Relaxed structures from a DFT study of O on an outer site of N in free-standing monolayer WSi2N4

They can include metastable forms and reference structures, such as a clean host or a free molecule. Learned potentials proposed many of the starting structures, and made any amorphous part.

A slab (N143OSi72W36, net moment 1 μB), relaxed in r2SCAN+rVV10:
252
Lattice="17.354 0 0 -8.677 15.029 0 0 0 23" pbc="T T F"
N 1.447 0.834 7.967
N 4.34 0.835 7.97
N 7.231 0.835 7.974
N 10.123 0.835 7.976
N 13.014 0.835 7.973
N 15.907 0.835 7.971
N -0.001 3.341 7.971
N 2.892 3.341 7.972
N 5.784 3.34 7.974
N 8.677 3.34 7.975
N 11.57 3.34 7.977
N 14.46 3.341 7.974
N -1.447 5.847 7.973
N 1.446 5.845 7.974
N 4.338 5.845 7.974
N 7.231 5.844 7.973
N 10.123 5.845 7.975
N 13.015 5.844 7.977
N -2.892 8.349 7.976
N 0 8.349 7.975
N 2.892 8.349 7.974
N 5.785 8.35 7.973
N 8.677 8.35 7.973
N 11.569 8.349 7.975
N -4.338 10.854 7.974
N -1.445 10.854 7.975
N 1.447 10.854 7.975
N 4.339 10.855 7.974
N 7.231 10.855 7.974
N 10.123 10.855 7.973
N -5.784 13.358 7.97
N -2.891 13.358 7.972
N 0.001 13.359 7.975
N 2.893 13.359 7.976
N 5.784 13.36 7.974
N 8.676 13.359 7.972
Si 0 1.67 8.459
Si 2.893 1.67 8.46
Si 5.785 1.67 8.465
Si 8.678 1.67 8.469
Si 11.569 1.67 8.471
Si 14.46 1.67 8.465
Si -1.447 4.177 8.465
Si 1.445 4.176 8.466
Si 4.338 4.175 8.466
Si 7.231 4.175 8.467
Si 10.124 4.175 8.469
Si 13.015 4.175 8.473
Si -2.893 6.679 8.47
Si -0.001 6.68 8.469
Si 2.892 6.68 8.467
Si 5.785 6.68 8.466
Si 8.677 6.68 8.466
Si 11.569 6.679 8.469
Si -4.338 9.184 8.468
Si -1.446 9.184 8.469
Si 1.446 9.184 8.468
Si 4.338 9.185 8.466
Si 7.231 9.185 8.466
Si 10.123 9.184 8.467
Si -5.784 11.689 8.465
Si -2.891 11.688 8.466
Si 0.001 11.689 8.468
Si 2.893 11.69 8.468
Si 5.784 11.69 8.467
Si 8.677 11.69 8.466
Si -7.231 14.194 8.46
Si -4.337 14.193 8.461
Si -1.445 14.194 8.466
Si 1.447 14.194 8.469
Si 4.338 14.195 8.469
Si 7.23 14.195 8.466
N 0.004 1.668 10.192
N 2.894 1.671 10.195
N 5.785 1.67 10.2
N 8.677 1.67 10.203
N 11.57 1.672 10.204
N 14.456 1.669 10.198
N -1.448 4.181 10.198
N 1.446 4.176 10.201
N 4.338 4.173 10.201
N 7.23 4.174 10.201
N 10.123 4.176 10.203
N 13.015 4.175 10.207
N -2.893 6.679 10.204
N 0 6.678 10.203
N 2.892 6.678 10.201
N 5.784 6.679 10.2
N 8.676 6.68 10.2
N 11.569 6.68 10.203
N -4.339 9.185 10.203
N -1.446 9.183 10.203
N 1.446 9.184 10.202
N 4.338 9.185 10.2
N 7.231 9.185 10.2
N 10.123 9.186 10.201
N -5.785 11.689 10.2
N -2.891 11.688 10.201
N 0.001 11.689 10.202
N 2.893 11.69 10.202
N 5.786 11.691 10.201
N 8.678 11.691 10.201
N -7.231 14.192 10.195
N -4.336 14.193 10.196
N -1.445 14.194 10.201
N 1.447 14.195 10.203
N 4.34 14.195 10.203
N 7.23 14.194 10.201
W -0.001 -0.001 11.444
W 2.894 -0.001 11.44
W 5.786 0 11.449
W 1.447 2.507 11.444
W 15.905 2.507 11.431
W 4.339 7.515 11.45
W 5.785 10.02 11.45
W -4.337 12.523 11.449
W 8.678 0 11.453
W 11.571 0.002 11.454
W 14.462 0.003 11.456
W 4.339 2.504 11.45
W 7.231 2.505 11.453
W 10.123 2.506 11.454
W 13.016 2.505 11.459
W -2.893 5.009 11.459
W -0.002 5.008 11.456
W 2.891 5.009 11.454
W 5.784 5.01 11.451
W 8.676 5.011 11.451
W 11.569 5.01 11.456
W -4.339 7.514 11.454
W -1.447 7.513 11.454
W 1.446 7.513 11.453
W 7.23 7.515 11.45
W 10.122 7.516 11.451
W -5.784 10.02 11.453
W -2.892 10.018 11.453
W 0 10.018 11.453
W 2.892 10.02 11.452
W 8.677 10.02 11.451
W -7.23 12.524 11.45
W -1.445 12.524 11.452
W 1.447 12.525 11.453
W 4.339 12.525 11.453
W 7.231 12.526 11.454
N 0.013 1.663 12.689
N 2.88 1.661 12.695
N 5.783 1.668 12.703
N 8.676 1.67 12.704
N 11.569 1.672 12.704
N 14.472 1.675 12.702
N -1.445 4.164 12.702
N 1.446 4.169 12.712
N 4.338 4.172 12.703
N 7.229 4.175 12.702
N 10.118 4.177 12.702
N 13.013 4.176 12.716
N -2.894 6.679 12.704
N 0.001 6.677 12.703
N 2.895 6.68 12.7
N 5.784 6.68 12.701
N 8.675 6.681 12.701
N 11.565 6.683 12.702
N -4.339 9.185 12.704
N -1.446 9.184 12.703
N 1.447 9.183 12.703
N 4.34 9.184 12.7
N 7.231 9.185 12.701
N 10.122 9.186 12.702
N -5.784 11.692 12.703
N -2.892 11.689 12.702
N 0.001 11.689 12.703
N 2.894 11.69 12.703
N 5.786 11.687 12.7
N 8.679 11.691 12.703
N -7.229 14.209 12.695
N -4.339 14.194 12.697
N -1.446 14.194 12.702
N 1.447 14.194 12.703
N 4.341 14.195 12.703
N 7.236 14.197 12.712
Si 2.915 1.677 14.405
Si 5.791 1.669 14.436
Si 8.683 1.669 14.439
Si 11.583 1.673 14.442
Si -0.312 1.85 14.353
Si 4.347 4.172 14.436
Si 7.232 4.175 14.436
Si 10.114 4.176 14.437
Si -2.888 6.666 14.442
Si -0.009 6.663 14.441
Si 2.895 6.686 14.434
Si 5.785 6.679 14.435
Si 8.675 6.681 14.435
Si 11.564 6.687 14.437
Si -4.335 9.18 14.439
Si -1.445 9.178 14.439
Si 1.444 9.181 14.438
Si 4.338 9.185 14.435
Si 7.231 9.185 14.435
Si 10.123 9.184 14.436
Si -5.781 11.685 14.436
Si -2.888 11.685 14.436
Si 0.003 11.688 14.437
Si 2.895 11.693 14.438
Si 5.781 11.684 14.434
Si 8.684 11.684 14.436
Si -7.225 14.172 14.405
Si -4.33 14.19 14.428
Si -1.441 14.192 14.436
Si 1.452 14.196 14.439
Si 4.348 14.211 14.441
Si 14.518 1.72 14.454
Si -1.461 4.101 14.454
Si 1.467 4.188 14.454
Si 12.99 4.19 14.461
Si 7.23 14.17 14.454
O 1.503 0.802 14.869
N 4.332 0.831 14.926
N 7.232 0.833 14.931
N 10.128 0.836 14.93
N 13.037 0.852 14.918
N 2.904 3.319 14.931
N 5.788 3.336 14.932
N 8.671 3.339 14.931
N 11.547 3.342 14.933
N -1.45 5.818 14.918
N 4.339 5.841 14.928
N 7.229 5.845 14.929
N 10.118 5.848 14.928
N 1.458 5.857 14.93
N 13.002 5.863 14.933
N -2.89 8.345 14.93
N -0.001 8.341 14.929
N 5.785 8.349 14.927
N 2.895 8.352 14.929
N 8.676 8.351 14.929
N 11.567 8.355 14.931
N -4.336 10.855 14.931
N -1.444 10.852 14.929
N 1.448 10.853 14.929
N 4.338 10.851 14.929
N 7.235 10.856 14.928
N 10.128 10.854 14.932
N 5.78 13.343 14.93
N -5.784 13.366 14.926
N -2.89 13.358 14.928
N 0.003 13.358 14.929
N 2.899 13.364 14.929
N 8.701 13.36 14.931
N 15.895 0.754 15.033
N 0.064 3.391 15.033
N 14.397 3.377 15.011

A slab (N143OSi72W36, net moment 1 μB), relaxed in r2SCAN+rVV10:
252
Lattice="17.354 0 0 -8.677 15.029 0 0 0 23" pbc="T T F"
N 1.446 0.835 8.016
N 4.34 0.835 8.018
N 7.232 0.836 8.026
N 10.123 0.836 8.028
N 13.014 0.836 8.026
N 15.906 0.835 8.018
N -0.001 3.342 8.019
N 2.893 3.342 8.018
N 5.786 3.341 8.025
N 8.677 3.341 8.029
N 11.569 3.341 8.029
N 14.461 3.341 8.025
N -1.447 5.846 8.026
N 1.446 5.847 8.021
N 4.339 5.846 8.026
N 7.231 5.845 8.029
N 10.123 5.845 8.03
N 13.015 5.845 8.029
N -2.893 8.35 8.028
N 5.785 8.35 8.028
N 8.677 8.349 8.029
N 11.569 8.349 8.029
N 0 8.35 8.025
N 2.892 8.35 8.025
N -4.338 10.853 8.026
N -1.446 10.854 8.025
N 1.446 10.855 8.025
N 4.338 10.854 8.025
N 7.23 10.854 8.026
N 10.123 10.854 8.026
N -5.784 13.358 8.019
N -2.89 13.358 8.021
N 0.001 13.359 8.025
N 2.891 13.359 8.025
N 5.782 13.358 8.021
N 8.676 13.358 8.018
Si -0.001 1.671 8.506
Si 2.894 1.671 8.506
Si 5.786 1.671 8.516
Si 8.678 1.671 8.522
Si 11.569 1.671 8.522
Si 14.46 1.671 8.516
Si -1.448 4.176 8.516
Si 1.446 4.178 8.51
Si 4.34 4.176 8.516
Si 7.232 4.176 8.522
Si 10.123 4.175 8.524
Si 13.014 4.176 8.522
Si -2.893 6.68 8.522
Si 0 6.681 8.518
Si 2.893 6.681 8.518
Si 5.785 6.68 8.522
Si 8.677 6.68 8.524
Si 11.569 6.68 8.524
Si -4.339 9.184 8.522
Si -1.446 9.185 8.52
Si 1.446 9.185 8.519
Si 4.338 9.185 8.52
Si 7.231 9.184 8.522
Si 10.123 9.184 8.522
Si -5.784 11.688 8.516
Si -2.891 11.688 8.518
Si 0 11.689 8.519
Si 2.892 11.689 8.519
Si 5.783 11.689 8.518
Si 8.677 11.688 8.517
Si -7.231 14.193 8.506
Si -4.336 14.193 8.509
Si -1.445 14.194 8.518
Si 1.446 14.194 8.52
Si 4.337 14.194 8.518
Si 7.229 14.193 8.509
N -0.003 1.67 10.241
N 2.897 1.672 10.241
N 1.445 4.18 10.245
N -7.232 14.193 10.241
N -4.336 14.191 10.245
N 7.23 14.193 10.244
N 5.784 1.673 10.252
N 8.676 1.67 10.256
N 11.571 1.671 10.256
N 14.461 1.673 10.252
N -1.446 4.175 10.252
N 4.34 4.173 10.252
N 7.232 4.175 10.257
N 10.122 4.176 10.258
N 13.015 4.173 10.257
N -2.894 6.68 10.256
N -0.001 6.679 10.252
N 2.894 6.681 10.252
N 5.784 6.68 10.256
N 8.677 6.678 10.258
N 11.571 6.68 10.258
N -4.34 9.183 10.256
N -1.445 9.185 10.254
N 1.445 9.186 10.253
N 4.338 9.183 10.254
N 7.233 9.185 10.256
N 10.122 9.186 10.257
N -5.784 11.689 10.252
N -2.893 11.69 10.252
N -0.001 11.688 10.253
N 2.894 11.69 10.253
N 5.783 11.69 10.252
N 8.678 11.687 10.252
N -1.444 14.195 10.252
N 1.445 14.196 10.254
N 4.337 14.193 10.252
W 5.786 0 11.498
W 8.677 0 11.502
W 11.569 0 11.502
W 14.46 0 11.498
W -1.448 2.506 11.498
W 1.446 2.509 11.482
W 4.34 2.506 11.498
W 7.231 2.505 11.505
W 10.123 2.505 11.505
W 13.015 2.505 11.504
W -2.892 5.01 11.505
W -0.001 5.012 11.498
W 2.893 5.011 11.498
W 5.784 5.01 11.505
W 8.677 5.01 11.506
W 11.569 5.01 11.506
W -4.339 7.515 11.506
W -1.446 7.515 11.502
W 1.446 7.516 11.501
W 4.338 7.515 11.502
W 7.231 7.515 11.506
W 10.123 7.515 11.506
W -5.785 10.02 11.505
W -2.892 10.02 11.502
W 0 10.02 11.502
W 2.892 10.02 11.501
W 5.784 10.019 11.502
W 8.677 10.02 11.505
W -7.231 12.523 11.498
W -4.337 12.524 11.498
W -1.446 12.524 11.501
W 1.446 12.524 11.501
W 4.338 12.524 11.501
W 7.229 12.524 11.498
W -5.781 15.027 11.482
W 8.673 15.027 11.482
N 0.019 1.657 12.737
N 2.875 1.659 12.737
N 1.445 4.172 12.742
N 0 6.677 12.75
N 2.893 6.679 12.75
N -2.894 11.692 12.75
N 5.784 11.692 12.75
N -7.232 14.218 12.737
N -4.343 14.195 12.743
N -1.446 14.195 12.75
N 4.339 14.193 12.75
N 7.236 14.197 12.743
N 5.778 1.668 12.753
N 8.675 1.667 12.754
N 11.572 1.669 12.754
N 14.465 1.668 12.752
N -1.44 4.173 12.753
N 4.333 4.171 12.753
N 7.23 4.174 12.755
N 10.122 4.176 12.756
N 13.017 4.172 12.755
N -2.892 6.681 12.754
N 5.782 6.681 12.754
N 8.676 6.679 12.756
N 11.571 6.68 12.756
N -4.339 9.185 12.754
N -1.444 9.185 12.751
N 1.445 9.186 12.75
N 4.337 9.184 12.751
N 7.232 9.187 12.754
N 10.122 9.188 12.755
N -5.783 11.696 12.752
N -0.001 11.688 12.75
N 2.894 11.69 12.75
N 8.676 11.694 12.752
N 1.445 14.195 12.751
Si -0.059 1.704 14.426
Si 2.951 1.704 14.426
Si -7.231 14.127 14.426
Si 5.795 1.673 14.481
Si 8.679 1.671 14.485
Si 11.567 1.671 14.485
Si 14.451 1.673 14.481
Si -1.454 4.182 14.481
Si 1.446 4.184 14.465
Si 4.346 4.182 14.481
Si 7.234 4.177 14.486
Si 10.123 4.175 14.487
Si 13.012 4.177 14.486
Si -2.894 6.681 14.485
Si -0.001 6.683 14.48
Si 2.893 6.683 14.48
Si 5.786 6.681 14.485
Si 8.677 6.68 14.487
Si 11.569 6.68 14.487
Si -4.338 9.183 14.485
Si -1.446 9.185 14.483
Si 1.446 9.186 14.481
Si 4.338 9.185 14.483
Si 7.23 9.183 14.485
Si 10.123 9.181 14.486
Si -5.782 11.679 14.481
Si -2.89 11.688 14.48
Si 0.001 11.689 14.481
Si 2.891 11.689 14.482
Si 5.782 11.688 14.48
Si 8.675 11.679 14.481
Si -4.331 14.19 14.466
Si -1.443 14.193 14.48
Si 1.446 14.194 14.483
Si 4.335 14.193 14.48
Si 7.223 14.19 14.466
O 1.447 0.835 14.905
N 4.323 0.833 14.979
N 7.228 0.834 14.983
N 10.123 0.834 14.982
N 13.018 0.834 14.983
N 15.923 0.834 14.979
N 0.009 3.328 14.979
N 2.883 3.328 14.979
N 5.782 3.338 14.984
N 8.676 3.339 14.984
N 11.57 3.339 14.984
N 14.464 3.338 14.984
N -1.444 5.843 14.983
N 1.446 5.841 14.977
N 4.336 5.843 14.983
N 7.229 5.845 14.984
N 10.123 5.845 14.984
N 13.016 5.845 14.984
N 0 8.349 14.979
N 2.892 8.349 14.979
N -2.892 8.35 14.982
N 5.784 8.35 14.982
N 8.676 8.351 14.984
N 11.57 8.351 14.984
N -4.339 10.858 14.983
N -1.447 10.856 14.98
N 1.446 10.855 14.979
N 4.339 10.856 14.979
N 7.231 10.858 14.983
N 10.123 10.858 14.984
N -5.791 13.373 14.979
N -2.896 13.362 14.977
N -0.001 13.359 14.98
N 2.893 13.359 14.979
N 5.788 13.362 14.977
N 8.683 13.374 14.979

A slab (N143OSi72W36, charge +1), relaxed in HSE06:
252
Lattice="17.3367 0 0 -8.6683 15.014 0 0 0 23" pbc="T T F"
N 1.445 0.834 8.027
N 4.336 0.834 8.03
N 7.225 0.835 8.037
N 10.113 0.835 8.039
N 13.001 0.835 8.037
N 15.89 0.834 8.03
N -0.001 3.338 8.03
N 2.89 3.338 8.03
N 5.78 3.337 8.037
N 8.669 3.337 8.04
N 11.557 3.337 8.04
N 14.446 3.337 8.037
N -1.446 5.84 8.037
N 1.445 5.841 8.033
N 4.335 5.84 8.037
N 7.224 5.839 8.04
N 10.113 5.839 8.041
N 13.002 5.839 8.04
N -2.89 8.341 8.039
N 0 8.342 8.037
N 2.89 8.342 8.036
N 5.779 8.341 8.039
N 8.669 8.341 8.04
N 11.557 8.341 8.04
N -4.334 10.842 8.037
N -1.444 10.843 8.037
N 1.445 10.844 8.036
N 4.334 10.843 8.036
N 7.223 10.842 8.037
N 10.113 10.842 8.037
N -5.778 13.344 8.03
N -2.887 13.345 8.033
N 0.001 13.346 8.036
N 2.889 13.346 8.036
N 5.777 13.345 8.033
N 8.667 13.344 8.03
Si -0.001 1.669 8.508
Si 2.891 1.669 8.508
Si 5.781 1.669 8.519
Si 8.669 1.669 8.525
Si 11.557 1.669 8.525
Si 14.445 1.669 8.519
Si -1.446 4.172 8.519
Si 1.445 4.173 8.512
Si 4.336 4.172 8.519
Si 7.225 4.171 8.526
Si 10.113 4.171 8.527
Si 13.001 4.171 8.526
Si -2.89 6.673 8.525
Si 0 6.675 8.521
Si 2.89 6.675 8.521
Si 5.78 6.673 8.525
Si 8.669 6.673 8.527
Si 11.557 6.673 8.527
Si -4.334 9.174 8.525
Si -1.445 9.175 8.524
Si 1.445 9.176 8.523
Si 4.334 9.175 8.523
Si 7.224 9.174 8.525
Si 10.113 9.174 8.526
Si -5.779 11.676 8.519
Si -2.888 11.677 8.521
Si 0 11.677 8.523
Si 2.889 11.677 8.523
Si 5.778 11.677 8.521
Si 8.668 11.676 8.519
Si -7.224 14.178 8.508
Si -4.332 14.179 8.512
Si -1.443 14.18 8.521
Si 1.445 14.18 8.524
Si 4.333 14.18 8.521
Si 7.221 14.179 8.512
N -0.003 1.67 10.248
N 2.892 1.67 10.248
N -7.224 14.177 10.248
N 5.779 1.67 10.259
N 8.668 1.669 10.263
N 11.558 1.669 10.263
N 14.447 1.67 10.259
N -1.446 4.17 10.259
N 1.445 4.173 10.251
N 4.336 4.17 10.259
N 7.223 4.17 10.264
N 10.113 4.171 10.265
N 13.003 4.17 10.264
N -2.89 6.672 10.263
N -0.001 6.673 10.259
N 2.89 6.673 10.259
N 5.78 6.672 10.263
N 8.669 6.673 10.265
N 11.558 6.673 10.265
N -4.335 9.175 10.263
N -1.445 9.175 10.261
N 1.445 9.175 10.26
N 4.335 9.175 10.261
N 7.225 9.175 10.263
N 10.113 9.176 10.264
N -5.78 11.677 10.259
N -2.89 11.677 10.259
N 0 11.678 10.26
N 2.889 11.678 10.26
N 5.779 11.677 10.259
N 8.67 11.677 10.258
N -4.332 14.179 10.251
N -1.444 14.18 10.259
N 1.445 14.181 10.261
N 4.334 14.18 10.259
N 7.221 14.179 10.251
W 5.78 0 11.498
W 8.668 0 11.502
W 11.557 0 11.502
W 14.446 0 11.497
W -1.446 2.503 11.498
W 1.445 2.506 11.482
W 4.335 2.503 11.498
W 7.223 2.502 11.504
W 10.113 2.502 11.506
W 13.003 2.502 11.504
W -2.889 5.005 11.504
W 0 5.006 11.497
W 2.89 5.006 11.498
W 5.778 5.005 11.504
W 8.668 5.005 11.506
W 11.558 5.005 11.506
W -4.334 7.507 11.505
W -1.445 7.507 11.502
W 1.445 7.507 11.501
W 4.334 7.507 11.502
W 7.224 7.507 11.505
W 10.113 7.507 11.506
W -5.779 10.01 11.504
W -2.889 10.009 11.502
W 0 10.009 11.502
W 2.889 10.009 11.501
W 5.779 10.009 11.502
W 8.668 10.01 11.504
W -7.224 12.511 11.498
W -4.334 12.511 11.498
W -1.445 12.512 11.501
W 1.445 12.512 11.502
W 4.334 12.512 11.5
W 7.223 12.511 11.497
W -5.776 15.012 11.482
W 8.665 15.012 11.482
N 0.019 1.657 12.731
N 2.87 1.657 12.731
N 5.773 1.665 12.746
N 8.667 1.667 12.747
N 11.559 1.667 12.747
N 14.452 1.665 12.745
N -1.44 4.168 12.745
N 1.445 4.166 12.736
N 4.329 4.168 12.746
N 7.221 4.169 12.748
N 10.113 4.17 12.749
N 13.005 4.169 12.748
N -2.888 6.672 12.747
N 0.001 6.671 12.743
N 2.889 6.671 12.743
N 5.777 6.672 12.747
N 8.668 6.673 12.749
N 11.558 6.673 12.749
N -4.334 9.177 12.747
N -1.445 9.175 12.744
N 1.445 9.175 12.743
N 4.334 9.175 12.744
N 7.223 9.177 12.747
N 10.113 9.178 12.748
N -5.779 11.684 12.745
N -2.891 11.679 12.743
N -0.001 11.678 12.743
N 2.89 11.678 12.743
N 5.78 11.679 12.743
N 8.668 11.684 12.745
N -7.223 14.202 12.731
N -4.339 14.183 12.736
N -1.447 14.18 12.743
N 1.445 14.18 12.744
N 4.336 14.18 12.743
N 7.228 14.183 12.735
Si -0.059 1.702 14.423
Si 2.948 1.702 14.423
Si -7.223 14.113 14.423
Si 5.789 1.671 14.478
Si 8.67 1.669 14.481
Si 11.556 1.669 14.481
Si 14.437 1.672 14.477
Si -1.453 4.178 14.477
Si 1.445 4.181 14.462
Si 4.342 4.178 14.478
Si 7.227 4.172 14.482
Si 10.113 4.171 14.484
Si 12.999 4.172 14.482
Si -2.891 6.674 14.481
Si -0.001 6.676 14.476
Si 2.89 6.676 14.476
Si 5.78 6.674 14.481
Si 8.669 6.673 14.484
Si 11.557 6.673 14.484
Si -4.334 9.173 14.481
Si -1.444 9.176 14.479
Si 1.445 9.176 14.478
Si 4.334 9.176 14.479
Si 7.223 9.173 14.481
Si 10.113 9.172 14.482
Si -5.776 11.667 14.477
Si -2.887 11.676 14.476
Si 0.001 11.677 14.478
Si 2.888 11.677 14.478
Si 5.776 11.675 14.476
Si 8.666 11.667 14.477
Si -4.325 14.175 14.462
Si -1.442 14.179 14.476
Si 1.445 14.18 14.479
Si 4.331 14.179 14.476
Si 7.215 14.175 14.462
O 1.445 0.834 14.891
N 4.319 0.832 14.967
N 7.221 0.833 14.971
N 10.113 0.833 14.971
N 13.005 0.833 14.971
N 15.907 0.833 14.967
N 0.009 3.324 14.967
N 2.88 3.324 14.967
N 5.776 3.335 14.972
N 8.667 3.336 14.973
N 11.558 3.336 14.972
N 14.45 3.335 14.972
N -1.442 5.837 14.971
N 1.445 5.835 14.965
N 4.331 5.837 14.971
N 7.222 5.838 14.972
N 10.113 5.839 14.973
N 13.004 5.839 14.972
N -2.889 8.342 14.971
N 0 8.341 14.968
N 2.889 8.341 14.968
N 5.778 8.342 14.97
N 8.668 8.342 14.972
N 11.558 8.342 14.972
N -4.334 10.847 14.971
N -1.445 10.844 14.968
N 1.445 10.844 14.967
N 4.334 10.844 14.968
N 7.223 10.847 14.971
N 10.113 10.847 14.972
N -2.893 13.348 14.965
N -0.001 13.346 14.968
N 2.89 13.346 14.968
N 5.782 13.348 14.965
N -5.785 13.36 14.966
N 8.674 13.36 14.967

A slab (N143OSi72W36, net moment 1 μB), relaxed in HSE06:
252
Lattice="17.3367 0 0 -8.6683 15.014 0 0 0 23" pbc="T T F"
N 1.443 0.835 7.992
N 4.335 0.834 7.996
N 7.223 0.834 8.001
N 10.111 0.834 7.998
N 13.001 0.834 7.997
N 15.89 0.835 7.994
N -0.001 3.338 7.994
N 2.889 3.339 7.993
N 5.778 3.336 8.001
N 8.666 3.336 7.999
N 11.555 3.337 7.996
N 14.445 3.338 7.995
N -1.446 5.84 7.997
N 1.444 5.84 7.997
N 4.334 5.839 8.001
N 7.222 5.839 8.002
N 10.111 5.84 7.998
N 13.001 5.841 7.996
N -2.89 8.343 7.998
N 0 8.342 7.999
N 2.89 8.341 8.001
N 5.779 8.341 8.003
N 8.668 8.342 8.002
N 11.557 8.343 7.999
N -4.334 10.845 8.001
N -1.445 10.844 8
N 1.445 10.843 8
N 4.334 10.843 8.001
N 7.224 10.843 8.001
N 10.113 10.845 8.001
N -5.778 13.345 7.996
N -2.888 13.345 7.997
N 0 13.345 8
N 2.889 13.345 7.999
N 5.777 13.345 7.997
N 8.666 13.345 7.993
Si -0.001 1.669 8.486
Si 2.889 1.669 8.483
Si 5.778 1.668 8.495
Si 8.667 1.668 8.493
Si 11.556 1.669 8.489
Si 14.445 1.669 8.487
Si -1.446 4.172 8.487
Si 1.444 4.172 8.487
Si 4.334 4.17 8.493
Si 7.222 4.17 8.495
Si 10.111 4.171 8.49
Si 13 4.172 8.487
Si -2.891 6.675 8.489
Si 0 6.674 8.491
Si 2.889 6.673 8.493
Si 5.778 6.673 8.496
Si 8.667 6.674 8.494
Si 11.556 6.675 8.49
Si -4.335 9.177 8.493
Si -1.445 9.176 8.493
Si 1.445 9.175 8.493
Si 4.334 9.175 8.495
Si 7.224 9.176 8.496
Si 10.112 9.177 8.495
Si -5.779 11.678 8.495
Si -2.889 11.678 8.494
Si 0 11.678 8.494
Si 2.889 11.677 8.493
Si 5.779 11.678 8.493
Si 8.668 11.678 8.493
Si -7.225 14.18 8.483
Si -4.332 14.179 8.489
Si -1.445 14.179 8.494
Si 1.444 14.18 8.493
Si 4.333 14.18 8.491
Si 7.223 14.18 8.487
N -0.004 1.671 10.221
N 2.889 1.674 10.215
N 5.778 1.667 10.229
N 8.666 1.668 10.226
N 11.556 1.668 10.223
N 14.446 1.671 10.222
N -1.448 4.171 10.222
N 1.443 4.17 10.221
N 4.333 4.168 10.227
N 7.22 4.17 10.228
N 10.11 4.172 10.224
N 12.999 4.172 10.221
N -2.891 6.674 10.223
N 0 6.673 10.225
N 2.889 6.671 10.227
N 5.778 6.672 10.23
N 8.665 6.675 10.227
N 11.555 6.675 10.223
N -4.335 9.177 10.226
N -1.444 9.175 10.226
N 1.446 9.174 10.227
N 4.335 9.175 10.228
N 7.224 9.177 10.23
N 10.112 9.178 10.228
N -5.778 11.679 10.229
N -2.889 11.678 10.228
N 0.001 11.677 10.227
N 2.891 11.677 10.227
N 5.78 11.678 10.227
N 8.671 11.68 10.227
N -7.229 14.177 10.215
N -4.326 14.175 10.221
N -1.445 14.18 10.228
N 1.445 14.179 10.226
N 4.334 14.18 10.225
N 7.223 14.181 10.221
W 2.891 -0.001 11.442
W -0.001 0.001 11.46
W 5.778 -0.001 11.473
W 8.669 0 11.469
W 11.558 0 11.467
W 14.447 0.002 11.465
W 1.444 2.503 11.46
W 4.332 2.499 11.469
W 7.222 2.502 11.471
W 10.112 2.504 11.465
W 12.999 2.504 11.463
W 15.887 2.505 11.464
W -0.002 5.004 11.465
W 2.888 5.001 11.468
W 5.776 5.003 11.472
W 8.666 5.006 11.468
W 11.555 5.007 11.464
W 14.444 5.007 11.463
W -4.336 7.508 11.465
W -1.445 7.507 11.467
W 1.445 7.505 11.468
W 4.333 7.506 11.471
W 7.222 7.508 11.472
W 10.111 7.509 11.468
W -5.779 10.011 11.471
W -2.889 10.009 11.469
W 0.001 10.009 11.469
W 2.89 10.009 11.469
W 5.779 10.011 11.471
W 8.668 10.013 11.472
W -7.222 12.515 11.469
W -4.334 12.513 11.473
W -1.444 12.511 11.47
W 1.446 12.511 11.469
W 4.336 12.512 11.468
W 7.226 12.515 11.468
N 2.873 1.648 12.695
N 0.005 1.666 12.714
N 5.779 1.667 12.72
N 8.672 1.669 12.709
N 11.557 1.67 12.706
N 14.441 1.671 12.705
N -1.451 4.174 12.705
N 1.441 4.164 12.705
N 4.328 4.162 12.713
N 7.223 4.171 12.712
N 10.112 4.172 12.707
N 12.999 4.173 12.705
N -2.892 6.673 12.706
N 0 6.67 12.709
N 2.888 6.669 12.71
N 5.775 6.671 12.715
N 8.667 6.674 12.711
N 11.556 6.673 12.707
N -4.333 9.172 12.709
N -1.444 9.173 12.71
N 1.446 9.173 12.71
N 4.334 9.175 12.712
N 7.224 9.179 12.715
N 10.112 9.175 12.712
N -5.778 11.678 12.72
N -2.888 11.676 12.711
N 0.002 11.676 12.711
N 2.892 11.677 12.71
N 5.781 11.681 12.71
N 8.673 11.687 12.713
N -7.214 14.205 12.695
N -4.347 14.187 12.712
N -1.443 14.18 12.711
N 1.447 14.18 12.71
N 4.337 14.182 12.709
N 7.228 14.187 12.705
Si 2.919 1.542 14.417
Si -0.106 1.729 14.42
Si 8.678 1.667 14.442
Si 11.552 1.669 14.44
Si 14.417 1.675 14.437
Si 1.452 4.146 14.438
Si 4.319 4.134 14.449
Si -1.466 4.193 14.437
Si 7.224 4.174 14.445
Si 10.109 4.173 14.441
Si 12.992 4.177 14.438
Si -2.893 6.678 14.44
Si 0.005 6.667 14.443
Si 2.891 6.661 14.444
Si 5.773 6.664 14.449
Si 8.665 6.675 14.445
Si 11.554 6.675 14.441
Si -4.328 9.167 14.442
Si -1.441 9.174 14.445
Si 1.45 9.171 14.444
Si 4.338 9.173 14.446
Si 7.228 9.184 14.449
Si 10.11 9.174 14.445
Si -2.887 11.682 14.447
Si 0.004 11.675 14.445
Si 2.896 11.675 14.444
Si 5.79 11.682 14.444
Si 8.692 11.709 14.449
Si -7.1 14.218 14.417
Si -1.447 14.176 14.447
Si 1.448 14.177 14.445
Si 4.342 14.179 14.443
Si 7.248 14.186 14.438
Si 5.81 1.673 14.461
Si -5.767 11.648 14.461
Si -4.368 14.199 14.457
N 7.249 0.83 14.939
N 10.118 0.832 14.937
N 12.991 0.834 14.937
N 15.858 0.843 14.937
N 2.873 3.255 14.916
N 5.786 3.341 14.942
N 8.669 3.337 14.935
N 11.554 3.338 14.933
N 14.436 3.343 14.931
N -0.025 3.361 14.937
N -1.45 5.849 14.937
N 1.448 5.819 14.934
N 4.327 5.815 14.937
N 7.223 5.84 14.94
N 10.111 5.84 14.935
N 12.999 5.842 14.933
N -2.885 8.338 14.937
N 0.005 8.335 14.936
N 2.893 8.333 14.936
N 5.782 8.34 14.939
N 8.667 8.341 14.94
N 11.558 8.34 14.935
N -4.318 10.824 14.939
N -1.44 10.842 14.937
N 1.451 10.84 14.937
N 4.343 10.844 14.936
N 10.113 10.836 14.942
N 7.241 10.861 14.937
N -2.896 13.35 14.927
N 0.004 13.342 14.937
N 2.897 13.344 14.936
N 5.798 13.353 14.934
N 8.73 13.401 14.916
N 4.401 0.844 15.004
O 1.27 0.935 15.008
N -5.754 13.283 15.004
